Relaxed crystal structures

TiNbMo (Fmm2), relaxed in r2SCAN+rVV10:
{"group": "Fmm2", "cell": {"a": 3.205, "b": 4.682, "c": 13.267}, "sites": [["Ti", "4a", 0, 0, 0], ["Nb", "4a", 0, 0, 0.3214], ["Mo", "4a", 0, 0, 0.6583]]}

TiMoB (Cmcm), relaxed in r2SCAN+rVV10:
{"group": "Cmcm", "cell": {"a": 3.194, "b": 14.745, "c": 3.077}, "sites": [["Ti", "4c", 0, 0.0861, 0.25], ["Mo", "4c", 0, 0.2991, 0.25], ["B", "4c", 0, 0.4681, 0.25]]}

Ti2MoIr (Fm-3m), relaxed in r2SCAN+rVV10:
{"group": "Fm-3m", "cell": {"a": 6.203}, "sites": [["Ti", "8c", 0.25, 0.25, 0.25], ["Mo", "4a", 0, 0, 0], ["Ir", "4b", 0.5, 0.5, 0.5]]}

Ti2MoPd (P4/mmm), relaxed in r2SCAN+rVV10:
{"group": "P4/mmm", "cell": {"a": 3.156, "c": 6.219}, "sites": [["Ti", "2g", 0, 0, 0.2386], ["Mo", "1c", 0.5, 0.5, 0], ["Pd", "1d", 0.5, 0.5, 0.5]]}

Ti2MoPb (P4/mmm), relaxed in r2SCAN+rVV10:
{"group": "P4/mmm", "cell": {"a": 3.371, "c": 6.213}, "sites": [["Ti", "2g", 0, 0, 0.2215], ["Mo", "1c", 0.5, 0.5, 0], ["Pb", "1d", 0.5, 0.5, 0.5]]}

TiV2Mo (Immm), relaxed in r2SCAN+rVV10:
{"group": "Immm", "cell": {"a": 3.087, "b": 4.381, "c": 8.67}, "sites": [["Ti", "2a", 0, 0, 0], ["V", "4j", 0.5, 0, 0.264], ["Mo", "2c", 0.5, 0.5, 0]]}

TiMoTc (Cmcm), relaxed in r2SCAN+rVV10:
{"group": "Cmcm", "cell": {"a": 3.101, "b": 13.427, "c": 4.328}, "sites": [["Ti", "4c", 0, 0.0795, 0.25], ["Mo", "4c", 0, 0.7547, 0.25], ["Tc", "4c", 0, 0.4142, 0.25]]}

TiMoTc2 (Fm-3m), relaxed in r2SCAN+rVV10:
{"group": "Fm-3m", "cell": {"a": 6.179}, "sites": [["Ti", "4a", 0, 0, 0], ["Mo", "4b", 0.5, 0.5, 0.5], ["Tc", "8c", 0.25, 0.25, 0.25]]}

TiMoB2 (Amm2), relaxed in r2SCAN+rVV10:
{"group": "Amm2", "cell": {"a": 3.071, "b": 3.161, "c": 8.411}, "sites": [["Ti", "2a", 0, 0, 0], ["Mo", "2b", 0.5, 0, 0.2933], ["B", "2a", 0, 0, 0.7071], ["B", "2b", 0.5, 0, 0.5881]]}

MoB (Cmcm), relaxed in r2SCAN+rVV10:
{"group": "Cmcm", "cell": {"a": 3.142, "b": 8.479, "c": 3.079}, "sites": [["Mo", "4c", 0, 0.1446, 0.25], ["B", "4c", 0, 0.44, 0.25]]}

TiB (Cmcm), relaxed in r2SCAN+rVV10:
{"group": "Cmcm", "cell": {"a": 3.273, "b": 8.455, "c": 3.045}, "sites": [["Ti", "4c", 0, 0.144, 0.25], ["B", "4c", 0, 0.4413, 0.25]]}

TiMoRe2 (Fm-3m), relaxed in r2SCAN+rVV10:
{"group": "Fm-3m", "cell": {"a": 6.207}, "sites": [["Ti", "4a", 0, 0, 0], ["Mo", "4b", 0.5, 0.5, 0.5], ["Re", "8c", 0.25, 0.25, 0.25]]}
